Relaxed crystal structures

GdAsO3 (P21/c), relaxed in r2SCAN:
{"group": "P2_1/c", "cell": {"a": 4.305, "b": 11.527, "c": 6.704, "beta": 128.7}, "sites": [["Gd", "4e", 0.2775, 0.1506, 0.2216], ["As", "4e", 0.2781, 0.0706, 0.7425], ["O", "4e", 0.1005, 0.5559, 0.7296], ["O", "4e", 0.06, 0.1708, 0.4884], ["O", "4e", 0.4373, 0.6754, 0.5131]]}
